Relaxed structures from a DFT study of Cl at the Σ11 (332)[1-10] symmetric tilt grain boundary in fcc Cu

They can include metastable forms and reference structures, such as a clean host or a free molecule. Learned potentials proposed many of the starting structures, and made any amorphous part.

A slab (1 Cl and 248 Cu atoms), relaxed in r2SCAN with the first 40 atoms held:
249
Lattice="10.1135 0 0 5.0567 11.8591 0 0 0 36.2" pbc="T T F"
Cu 3.795 3.041 16.538
Cu 6.323 3.041 16.538
Cu 8.852 3.041 16.538
Cu 11.379 3.041 16.538
Cu 2.531 0.816 16.65
Cu 5.059 0.816 16.65
Cu 7.587 0.816 16.65
Cu 10.115 0.816 16.65
Cu 6.323 10.397 17.02
Cu 8.852 10.397 17.02
Cu 11.379 10.397 17.02
Cu 13.908 10.397 17.02
Cu 3.795 6.149 17.54
Cu 6.323 6.149 17.54
Cu 8.852 6.149 17.54
Cu 11.379 6.149 17.54
Cu 5.059 8.313 17.496
Cu 7.587 8.313 17.496
Cu 10.115 8.313 17.496
Cu 12.644 8.313 17.496
Cu 1.266 0.22 18.663
Cu 3.795 0.22 18.663
Cu 6.323 0.22 18.663
Cu 8.852 0.22 18.663
Cu 2.531 2.384 18.707
Cu 5.059 2.384 18.707
Cu 7.587 2.384 18.707
Cu 10.115 2.384 18.707
Cu 3.795 4.467 19.183
Cu 6.323 4.467 19.183
Cu 8.852 4.467 19.183
Cu 11.379 4.467 19.183
Cu 5.059 6.745 19.553
Cu 7.587 6.745 19.553
Cu 10.115 6.745 19.553
Cu 12.644 6.745 19.553
Cu 6.323 8.971 19.665
Cu 8.852 8.971 19.665
Cu 11.379 8.971 19.665
Cu 13.908 8.971 19.665
Cl 7.585 0.096 4.599
Cu 11.347 11.605 6.394
Cu 13.936 11.605 6.395
Cu 6.335 11.558 6.504
Cu 8.833 11.558 6.504
Cu 5.063 9.448 6.81
Cu 7.584 9.437 6.798
Cu 10.106 9.449 6.811
Cu 12.641 9.432 6.814
Cu 3.794 7.308 7.148
Cu 11.375 7.308 7.148
Cu 6.32 7.306 7.151
Cu 8.849 7.306 7.151
Cu 2.528 5.16 7.503
Cu 5.054 5.161 7.505
Cu 7.584 5.16 7.505
Cu 10.114 5.161 7.505
Cu 3.795 3.014 7.856
Cu 6.32 3.018 7.864
Cu 8.85 3.017 7.864
Cu 11.375 3.015 7.856
Cu 2.528 0.908 8.249
Cu 5.062 0.891 8.233
Cu 10.107 0.892 8.233
Cu 7.585 0.897 8.255
Cu 6.323 10.573 8.703
Cu 8.848 10.573 8.703
Cu 11.374 10.6 8.655
Cu 13.91 10.6 8.655
Cu 5.056 8.392 9.042
Cu 7.586 8.389 9.041
Cu 10.116 8.392 9.042
Cu 12.643 8.405 9.033
Cu 3.791 6.221 9.394
Cu 6.321 6.219 9.396
Cu 8.85 6.219 9.395
Cu 11.38 6.221 9.394
Cu 2.53 4.051 9.758
Cu 5.057 4.053 9.761
Cu 7.587 4.052 9.761
Cu 10.117 4.053 9.761
Cu 1.263 1.908 10.168
Cu 3.799 1.908 10.167
Cu 6.322 1.909 10.169
Cu 8.853 1.909 10.169
Cu 5.06 11.646 10.594
Cu 7.589 11.65 10.591
Cu 10.117 11.646 10.594
Cu 12.645 11.642 10.585
Cu 6.323 9.475 10.936
Cu 8.855 9.475 10.936
Cu 11.381 9.484 10.923
Cu 13.911 9.483 10.923
Cu 5.059 7.3 11.288
Cu 7.589 7.299 11.291
Cu 10.118 7.3 11.288
Cu 12.645 7.307 11.28
Cu 3.795 5.128 11.656
Cu 6.324 5.127 11.657
Cu 8.854 5.127 11.657
Cu 11.382 5.128 11.656
Cu 2.53 2.975 12.062
Cu 5.059 2.976 12.065
Cu 7.587 2.976 12.064
Cu 10.115 2.976 12.065
Cu 1.266 0.861 12.525
Cu 3.793 0.861 12.524
Cu 6.322 0.86 12.521
Cu 8.849 0.86 12.521
Cu 12.642 10.545 12.849
Cu 5.056 10.545 12.853
Cu 7.585 10.546 12.85
Cu 10.114 10.546 12.854
Cu 3.791 8.382 13.183
Cu 6.319 8.379 13.187
Cu 8.85 8.38 13.187
Cu 11.378 8.382 13.183
Cu 5.056 6.208 13.546
Cu 7.585 6.207 13.548
Cu 10.114 6.209 13.546
Cu 12.641 6.212 13.542
Cu 3.793 4.031 13.945
Cu 6.322 4.03 13.947
Cu 8.85 4.031 13.947
Cu 11.379 4.031 13.945
Cu 2.53 1.957 14.47
Cu 5.058 1.955 14.467
Cu 7.586 1.956 14.467
Cu 10.115 1.956 14.466
Cu 6.323 11.605 14.767
Cu 8.851 11.605 14.767
Cu 11.38 11.606 14.766
Cu 13.907 11.606 14.766
Cu 5.058 9.427 15.111
Cu 7.587 9.428 15.109
Cu 10.115 9.427 15.111
Cu 12.643 9.427 15.11
Cu 3.795 7.301 15.438
Cu 6.322 7.301 15.439
Cu 8.852 7.301 15.439
Cu 11.38 7.301 15.438
Cu 2.531 5.071 15.773
Cu 5.058 5.068 15.776
Cu 7.587 5.068 15.778
Cu 10.116 5.068 15.776
Cu 5.059 10.999 20.428
Cu 7.587 10.998 20.427
Cu 10.115 10.999 20.427
Cu 12.644 10.999 20.428
Cu 1.266 1.371 20.764
Cu 3.795 1.371 20.764
Cu 6.323 1.371 20.764
Cu 8.851 1.371 20.764
Cu 2.53 3.498 21.094
Cu 5.058 3.498 21.094
Cu 7.586 3.498 21.094
Cu 10.115 3.498 21.095
Cu 3.794 5.676 21.437
Cu 6.322 5.676 21.437
Cu 8.85 5.676 21.437
Cu 11.379 5.676 21.436
Cu 5.057 7.885 21.735
Cu 7.586 7.885 21.736
Cu 10.114 7.885 21.735
Cu 12.642 7.885 21.735
Cu 6.321 9.959 22.258
Cu 8.85 9.959 22.257
Cu 11.378 9.959 22.257
Cu 13.906 9.959 22.258
Cu 2.527 0.278 22.657
Cu 5.056 0.278 22.657
Cu 7.584 0.278 22.658
Cu 10.112 0.278 22.657
Cu 1.262 2.448 23.016
Cu 3.791 2.449 23.016
Cu 6.319 2.449 23.016
Cu 8.847 2.449 23.016
Cu 2.527 4.617 23.352
Cu 5.056 4.617 23.353
Cu 7.584 4.617 23.353
Cu 10.112 4.617 23.353
Cu 3.792 6.791 23.68
Cu 6.32 6.791 23.68
Cu 8.849 6.791 23.68
Cu 11.377 6.791 23.68
Cu 5.058 8.905 24.14
Cu 7.586 8.905 24.14
Cu 10.114 8.905 24.14
Cu 12.642 8.905 24.14
Cu 6.323 11.055 24.549
Cu 8.851 11.055 24.548
Cu 11.38 11.055 24.549
Cu 13.908 11.055 24.549
Cu 2.53 1.368 24.916
Cu 5.059 1.368 24.916
Cu 7.587 1.368 24.916
Cu 10.115 1.368 24.916
Cu 3.795 3.544 25.267
Cu 6.323 3.544 25.268
Cu 8.852 3.544 25.268
Cu 11.38 3.544 25.267
Cu 2.53 5.72 25.612
Cu 5.059 5.72 25.613
Cu 7.587 5.72 25.613
Cu 10.116 5.72 25.613
Cu 3.793 7.84 26.036
Cu 6.322 7.84 26.036
Cu 8.85 7.84 26.036
Cu 11.379 7.84 26.036
Cu 5.057 9.982 26.448
Cu 7.585 9.982 26.448
Cu 10.114 9.981 26.448
Cu 12.642 9.981 26.448
Cu 1.263 0.289 26.811
Cu 3.792 0.289 26.811
Cu 6.32 0.289 26.811
Cu 8.848 0.289 26.811
Cu 2.528 2.461 27.165
Cu 5.056 2.461 27.165
Cu 7.585 2.461 27.165
Cu 10.113 2.461 27.165
Cu 3.791 4.645 27.503
Cu 6.32 4.644 27.503
Cu 8.848 4.645 27.503
Cu 11.377 4.645 27.503
Cu 5.055 6.835 27.965
Cu 7.583 6.835 27.965
Cu 10.111 6.835 27.965
Cu 12.64 6.835 27.965
Cu 6.319 8.95 28.353
Cu 8.847 8.95 28.353
Cu 11.376 8.95 28.353
Cu 13.904 8.95 28.353
Cu 5.054 11.094 28.704
Cu 7.583 11.094 28.704
Cu 10.111 11.094 28.704
Cu 12.639 11.094 28.704
Cu 1.262 1.381 29.057
Cu 3.79 1.381 29.057
Cu 6.319 1.381 29.056
Cu 8.847 1.381 29.056
Cu 2.526 3.518 29.407
Cu 5.054 3.518 29.407
Cu 7.583 3.518 29.407
Cu 10.111 3.518 29.407
Cu 3.79 5.633 29.708
Cu 6.318 5.633 29.708
Cu 8.847 5.634 29.708
Cu 11.375 5.633 29.708

A slab (1 Cl and 247 Cu atoms), relaxed in r2SCAN with the first 40 atoms held:
248
Lattice="10.1135 0 0 5.0567 11.8591 0 0 0 36.2" pbc="T T F"
Cu 3.795 3.041 16.538
Cu 6.323 3.041 16.538
Cu 8.852 3.041 16.538
Cu 11.379 3.041 16.538
Cu 2.531 0.816 16.65
Cu 5.059 0.816 16.65
Cu 7.587 0.816 16.65
Cu 10.115 0.816 16.65
Cu 6.323 10.397 17.02
Cu 8.852 10.397 17.02
Cu 11.379 10.397 17.02
Cu 13.908 10.397 17.02
Cu 3.795 6.149 17.54
Cu 6.323 6.149 17.54
Cu 8.852 6.149 17.54
Cu 11.379 6.149 17.54
Cu 5.059 8.313 17.496
Cu 7.587 8.313 17.496
Cu 10.115 8.313 17.496
Cu 12.644 8.313 17.496
Cu 1.266 0.22 18.663
Cu 3.795 0.22 18.663
Cu 6.323 0.22 18.663
Cu 8.852 0.22 18.663
Cu 2.531 2.384 18.707
Cu 5.059 2.384 18.707
Cu 7.587 2.384 18.707
Cu 10.115 2.384 18.707
Cu 3.795 4.467 19.183
Cu 6.323 4.467 19.183
Cu 8.852 4.467 19.183
Cu 11.379 4.467 19.183
Cu 5.059 6.745 19.553
Cu 7.587 6.745 19.553
Cu 10.115 6.745 19.553
Cu 12.644 6.745 19.553
Cu 6.323 8.971 19.665
Cu 8.852 8.971 19.665
Cu 11.379 8.971 19.665
Cu 13.908 8.971 19.665
Cu 6.32 11.563 6.495
Cu 8.848 11.563 6.495
Cu 11.377 11.563 6.495
Cu 13.905 11.563 6.495
Cu 5.056 9.448 6.797
Cu 7.584 9.448 6.796
Cu 10.113 9.448 6.797
Cu 12.641 9.448 6.797
Cu 3.792 7.31 7.147
Cu 6.32 7.311 7.147
Cu 8.849 7.311 7.147
Cu 11.377 7.31 7.147
Cu 2.528 5.164 7.499
Cu 5.056 5.164 7.499
Cu 7.584 5.164 7.499
Cu 10.113 5.164 7.499
Cu 3.793 3.02 7.85
Cu 6.321 3.02 7.85
Cu 8.849 3.02 7.85
Cu 11.378 3.02 7.85
Cu 2.528 0.905 8.239
Cu 5.056 0.906 8.238
Cu 7.585 0.905 8.239
Cu 10.113 0.905 8.239
Cu 6.322 10.574 8.7
Cu 8.85 10.574 8.701
Cu 11.378 10.574 8.701
Cu 13.907 10.574 8.7
Cu 5.058 8.39 9.038
Cu 7.586 8.39 9.038
Cu 10.115 8.39 9.038
Cu 12.643 8.39 9.038
Cu 3.793 6.219 9.393
Cu 6.322 6.219 9.393
Cu 8.85 6.219 9.393
Cu 11.378 6.219 9.393
Cu 2.53 4.052 9.755
Cu 5.059 4.052 9.755
Cu 7.587 4.052 9.755
Cu 10.115 4.052 9.755
Cu 1.267 1.911 10.167
Cu 3.795 1.911 10.167
Cu 6.323 1.911 10.167
Cu 8.852 1.911 10.167
Cu 5.06 11.649 10.591
Cu 7.588 11.649 10.591
Cu 10.117 11.649 10.591
Cu 12.645 11.649 10.591
Cu 6.324 9.474 10.936
Cu 8.853 9.473 10.936
Cu 11.381 9.474 10.936
Cu 13.91 9.474 10.936
Cu 5.06 7.298 11.287
Cu 7.588 7.298 11.287
Cu 10.117 7.298 11.287
Cu 12.645 7.298 11.287
Cu 3.796 5.125 11.655
Cu 6.324 5.125 11.655
Cu 8.853 5.125 11.654
Cu 11.381 5.125 11.655
Cu 2.53 2.975 12.063
Cu 5.059 2.976 12.062
Cu 7.587 2.975 12.063
Cu 10.115 2.975 12.063
Cu 1.265 0.861 12.524
Cu 3.793 0.861 12.523
Cu 6.321 0.861 12.523
Cu 8.85 0.861 12.523
Cu 5.057 10.546 12.851
Cu 7.585 10.546 12.851
Cu 10.113 10.546 12.851
Cu 12.642 10.546 12.851
Cu 3.792 8.378 13.187
Cu 6.32 8.378 13.188
Cu 8.848 8.378 13.187
Cu 11.377 8.378 13.187
Cu 5.056 6.207 13.546
Cu 7.585 6.207 13.545
Cu 10.113 6.207 13.545
Cu 12.641 6.207 13.546
Cu 3.793 4.029 13.945
Cu 6.322 4.029 13.945
Cu 8.85 4.03 13.945
Cu 11.378 4.029 13.946
Cu 2.529 1.956 14.468
Cu 5.057 1.956 14.468
Cu 7.585 1.956 14.467
Cu 10.114 1.956 14.467
Cu 6.323 11.605 14.767
Cu 8.851 11.605 14.767
Cu 11.379 11.605 14.767
Cu 13.907 11.605 14.767
Cu 5.059 9.427 15.109
Cu 7.587 9.427 15.109
Cu 10.115 9.427 15.109
Cu 12.643 9.427 15.11
Cu 3.795 7.301 15.439
Cu 6.324 7.3 15.439
Cu 8.852 7.3 15.439
Cu 11.38 7.3 15.439
Cu 2.531 5.069 15.776
Cu 5.059 5.069 15.776
Cu 7.588 5.069 15.775
Cu 10.115 5.069 15.776
Cu 5.058 10.998 20.43
Cu 7.588 10.998 20.427
Cu 10.117 10.997 20.43
Cu 12.644 10.997 20.43
Cu 1.265 1.369 20.766
Cu 3.794 1.368 20.767
Cu 6.324 1.368 20.765
Cu 8.85 1.369 20.766
Cu 2.529 3.496 21.093
Cu 5.057 3.496 21.09
Cu 7.586 3.498 21.093
Cu 10.116 3.497 21.092
Cu 3.795 5.679 21.438
Cu 6.323 5.676 21.434
Cu 8.851 5.677 21.435
Cu 11.379 5.678 21.434
Cu 5.058 7.89 21.731
Cu 7.586 7.889 21.732
Cu 10.116 7.89 21.733
Cu 12.644 7.89 21.735
Cu 6.323 9.96 22.258
Cu 8.852 9.96 22.26
Cu 11.381 9.962 22.268
Cu 13.907 9.962 22.265
Cu 2.528 0.275 22.662
Cu 5.059 0.276 22.663
Cu 7.586 0.276 22.666
Cu 10.114 0.277 22.663
Cu 1.264 2.447 23.019
Cu 3.793 2.446 23.017
Cu 6.321 2.45 23.011
Cu 8.85 2.451 23.014
Cu 2.529 4.62 23.344
Cu 5.059 4.616 23.344
Cu 10.114 4.618 23.348
Cu 7.586 4.62 23.35
Cu 3.795 6.801 23.683
Cu 6.322 6.795 23.67
Cu 8.852 6.798 23.675
Cu 11.379 6.799 23.672
Cu 5.059 8.907 24.142
Cu 7.588 8.908 24.138
Cu 10.119 8.911 24.146
Cu 12.645 8.91 24.153
Cu 6.318 11.049 24.557
Cu 8.857 11.055 24.55
Cu 11.383 11.055 24.567
Cu 13.91 11.054 24.561
Cu 2.531 1.365 24.919
Cu 5.067 1.368 24.92
Cu 7.589 1.372 24.915
Cu 10.108 1.367 24.921
Cu 6.325 3.546 25.26
Cu 8.853 3.549 25.263
Cu 11.381 3.55 25.262
Cu 3.794 3.551 25.257
Cu 2.531 5.729 25.594
Cu 5.062 5.725 25.594
Cu 7.59 5.729 25.603
Cu 10.119 5.729 25.599
Cu 6.327 7.846 26.021
Cu 8.864 7.854 26.035
Cu 11.382 7.858 26.048
Cu 3.787 7.862 26.063
Cu 7.591 9.99 26.44
Cu 5.038 9.972 26.476
Cu 10.139 9.97 26.484
Cu 12.632 9.971 26.492
Cu 1.258 0.291 26.807
Cu 3.797 0.292 26.805
Cu 6.334 0.276 26.832
Cu 8.83 0.281 26.831
Cu 2.529 2.466 27.156
Cu 5.056 2.471 27.153
Cu 7.583 2.471 27.157
Cu 10.115 2.468 27.156
Cu 3.797 4.646 27.488
Cu 8.849 4.647 27.493
Cu 11.375 4.65 27.494
Cu 6.324 4.654 27.491
Cu 5.066 6.83 27.936
Cu 7.594 6.838 27.949
Cu 10.118 6.841 27.93
Cu 12.633 6.804 27.914
Cu 6.334 8.949 28.342
Cu 8.832 8.955 28.324
Cu 3.804 8.911 28.421
Cu 5.088 11.123 28.694
Cu 7.585 11.102 28.703
Cu 10.073 11.132 28.685
Cu 12.618 11.132 28.761
Cu 6.312 1.417 29.045
Cu 8.852 1.419 29.047
Cu 1.266 1.401 29.053
Cu 3.785 1.406 29.054
Cu 2.53 3.533 29.397
Cu 5.057 3.54 29.398
Cu 7.584 3.544 29.401
Cu 10.112 3.533 29.402
Cu 11.376 5.637 29.694
Cu 3.79 5.652 29.687
Cu 6.323 5.657 29.696
Cu 8.858 5.659 29.692
Cl 12.783 9.512 30.309

A slab (1 Cl and 247 Cu atoms), relaxed in r2SCAN with the first 40 atoms held:
248
Lattice="10.1135 0 0 5.0567 11.8591 0 0 0 36.2" pbc="T T F"
Cu 3.795 3.041 16.538
Cu 6.323 3.041 16.538
Cu 8.852 3.041 16.538
Cu 11.379 3.041 16.538
Cu 2.531 0.816 16.65
Cu 5.059 0.816 16.65
Cu 7.587 0.816 16.65
Cu 10.115 0.816 16.65
Cu 6.323 10.397 17.02
Cu 8.852 10.397 17.02
Cu 11.379 10.397 17.02
Cu 13.908 10.397 17.02
Cu 3.795 6.149 17.54
Cu 6.323 6.149 17.54
Cu 8.852 6.149 17.54
Cu 11.379 6.149 17.54
Cu 5.059 8.313 17.496
Cu 7.587 8.313 17.496
Cu 10.115 8.313 17.496
Cu 12.644 8.313 17.496
Cu 1.266 0.22 18.663
Cu 3.795 0.22 18.663
Cu 6.323 0.22 18.663
Cu 8.852 0.22 18.663
Cu 2.531 2.384 18.707
Cu 5.059 2.384 18.707
Cu 7.587 2.384 18.707
Cu 10.115 2.384 18.707
Cu 3.795 4.467 19.183
Cu 6.323 4.467 19.183
Cu 8.852 4.467 19.183
Cu 11.379 4.467 19.183
Cu 5.059 6.745 19.553
Cu 7.587 6.745 19.553
Cu 10.115 6.745 19.553
Cu 12.644 6.745 19.553
Cu 6.323 8.971 19.665
Cu 8.852 8.971 19.665
Cu 11.379 8.971 19.665
Cu 13.908 8.971 19.665
Cl 11.377 8.462 5.047
Cu 6.321 11.594 6.504
Cu 8.831 11.617 6.502
Cu 13.923 11.617 6.502
Cu 11.377 11.652 6.514
Cu 10.066 9.487 6.735
Cu 12.688 9.487 6.735
Cu 5.073 9.467 6.803
Cu 7.568 9.467 6.803
Cu 6.321 7.312 7.146
Cu 11.378 7.252 7.087
Cu 3.828 7.297 7.17
Cu 8.813 7.298 7.171
Cu 2.54 5.143 7.506
Cu 10.101 5.143 7.506
Cu 5.062 5.151 7.504
Cu 7.578 5.151 7.504
Cu 3.794 3.009 7.854
Cu 6.321 3.008 7.853
Cu 8.848 3.009 7.855
Cu 11.378 3.013 7.856
Cu 2.523 0.91 8.265
Cu 5.052 0.905 8.264
Cu 7.59 0.905 8.264
Cu 10.118 0.91 8.265
Cu 6.322 10.583 8.709
Cu 8.869 10.558 8.674
Cu 11.378 10.564 8.679
Cu 13.888 10.559 8.674
Cu 5.058 8.395 9.039
Cu 7.587 8.396 9.039
Cu 10.122 8.393 9.006
Cu 12.636 8.393 9.006
Cu 3.791 6.217 9.394
Cu 6.322 6.219 9.396
Cu 8.852 6.217 9.394
Cu 11.378 6.236 9.352
Cu 2.53 4.047 9.761
Cu 5.059 4.05 9.758
Cu 7.587 4.05 9.758
Cu 10.116 4.047 9.761
Cu 1.267 1.911 10.187
Cu 3.796 1.91 10.181
Cu 6.324 1.91 10.18
Cu 8.851 1.91 10.181
Cu 5.05 11.639 10.585
Cu 7.599 11.639 10.585
Cu 10.12 11.644 10.591
Cu 12.643 11.644 10.59
Cu 6.325 9.471 10.934
Cu 8.857 9.471 10.931
Cu 11.381 9.472 10.928
Cu 13.906 9.471 10.931
Cu 5.058 7.298 11.285
Cu 7.591 7.298 11.285
Cu 10.119 7.301 11.277
Cu 12.644 7.301 11.277
Cu 11.381 5.136 11.637
Cu 3.795 5.128 11.653
Cu 6.325 5.125 11.658
Cu 8.854 5.127 11.653
Cu 2.532 2.978 12.071
Cu 5.059 2.977 12.07
Cu 7.587 2.977 12.069
Cu 10.114 2.978 12.07
Cu 1.265 0.854 12.517
Cu 3.793 0.86 12.527
Cu 6.322 0.86 12.527
Cu 8.85 0.86 12.527
Cu 5.058 10.543 12.849
Cu 7.586 10.543 12.849
Cu 10.114 10.545 12.848
Cu 12.642 10.545 12.848
Cu 3.791 8.377 13.185
Cu 6.32 8.376 13.186
Cu 8.85 8.377 13.185
Cu 11.377 8.377 13.182
Cu 5.056 6.208 13.544
Cu 7.585 6.208 13.544
Cu 10.114 6.209 13.543
Cu 12.641 6.209 13.543
Cu 3.794 4.033 13.947
Cu 8.85 4.033 13.948
Cu 11.379 4.036 13.939
Cu 6.322 4.029 13.951
Cu 2.527 1.957 14.467
Cu 5.056 1.957 14.47
Cu 7.587 1.956 14.47
Cu 10.117 1.957 14.468
Cu 6.323 11.605 14.766
Cu 8.851 11.604 14.767
Cu 11.38 11.605 14.767
Cu 13.908 11.604 14.766
Cu 5.059 9.427 15.108
Cu 7.587 9.427 15.108
Cu 10.116 9.427 15.107
Cu 12.643 9.427 15.108
Cu 3.795 7.3 15.439
Cu 6.324 7.3 15.439
Cu 8.852 7.3 15.439
Cu 11.38 7.301 15.438
Cu 2.53 5.069 15.776
Cu 5.059 5.07 15.776
Cu 7.587 5.07 15.776
Cu 10.117 5.069 15.775
Cu 5.058 10.998 20.429
Cu 7.588 10.998 20.429
Cu 10.117 10.997 20.43
Cu 12.643 10.997 20.429
Cu 1.266 1.37 20.765
Cu 3.794 1.37 20.765
Cu 6.323 1.369 20.765
Cu 8.851 1.37 20.765
Cu 2.53 3.497 21.093
Cu 5.058 3.497 21.093
Cu 7.587 3.497 21.093
Cu 10.115 3.497 21.094
Cu 3.794 5.676 21.436
Cu 6.323 5.676 21.434
Cu 8.851 5.677 21.436
Cu 11.38 5.677 21.434
Cu 5.058 7.887 21.733
Cu 7.587 7.887 21.733
Cu 10.115 7.887 21.736
Cu 12.643 7.887 21.736
Cu 6.323 9.959 22.258
Cu 8.853 9.959 22.261
Cu 11.379 9.96 22.266
Cu 13.906 9.959 22.262
Cu 2.53 0.276 22.66
Cu 5.058 0.276 22.662
Cu 7.586 0.276 22.662
Cu 10.115 0.277 22.66
Cu 1.265 2.449 23.017
Cu 3.793 2.449 23.016
Cu 6.322 2.449 23.014
Cu 8.85 2.449 23.016
Cu 2.529 4.619 23.349
Cu 5.059 4.618 23.349
Cu 7.587 4.618 23.349
Cu 10.116 4.619 23.35
Cu 3.795 6.794 23.678
Cu 6.323 6.792 23.674
Cu 8.851 6.794 23.678
Cu 11.38 6.795 23.676
Cu 5.06 8.905 24.14
Cu 7.589 8.905 24.14
Cu 10.118 8.907 24.149
Cu 12.644 8.907 24.15
Cu 6.326 11.054 24.552
Cu 8.857 11.053 24.553
Cu 11.383 11.052 24.561
Cu 13.908 11.052 24.554
Cu 2.534 1.369 24.917
Cu 5.063 1.37 24.916
Cu 7.589 1.37 24.917
Cu 10.117 1.369 24.917
Cu 3.797 3.55 25.264
Cu 6.326 3.548 25.262
Cu 8.856 3.55 25.264
Cu 11.383 3.547 25.268
Cu 2.531 5.726 25.606
Cu 5.061 5.725 25.607
Cu 7.59 5.725 25.607
Cu 10.12 5.726 25.606
Cu 3.788 7.847 26.04
Cu 6.325 7.842 26.03
Cu 8.862 7.847 26.039
Cu 11.381 7.851 26.052
Cu 5.058 9.984 26.447
Cu 7.591 9.983 26.446
Cu 10.137 9.962 26.484
Cu 12.625 9.963 26.484
Cu 1.266 0.291 26.811
Cu 3.796 0.287 26.806
Cu 6.323 0.279 26.812
Cu 8.85 0.288 26.807
Cu 2.532 2.463 27.163
Cu 5.061 2.465 27.16
Cu 7.586 2.466 27.16
Cu 10.115 2.463 27.163
Cu 3.795 4.646 27.496
Cu 8.85 4.646 27.496
Cu 6.323 4.653 27.497
Cu 11.38 4.651 27.498
Cu 10.12 6.845 27.943
Cu 12.638 6.845 27.943
Cu 5.055 6.84 27.96
Cu 7.589 6.84 27.96
Cu 8.833 8.954 28.331
Cu 13.925 8.954 28.332
Cu 6.322 8.954 28.358
Cu 5.056 11.098 28.705
Cu 7.588 11.097 28.705
Cu 10.106 11.114 28.681
Cu 12.651 11.114 28.681
Cu 1.266 1.383 29.056
Cu 3.792 1.388 29.057
Cu 6.322 1.384 29.053
Cu 8.852 1.388 29.057
Cu 2.531 3.518 29.404
Cu 5.059 3.525 29.401
Cu 7.585 3.525 29.401
Cu 10.113 3.518 29.404
Cu 3.786 5.645 29.695
Cu 6.322 5.641 29.703
Cu 8.858 5.645 29.695
Cu 11.379 5.629 29.694
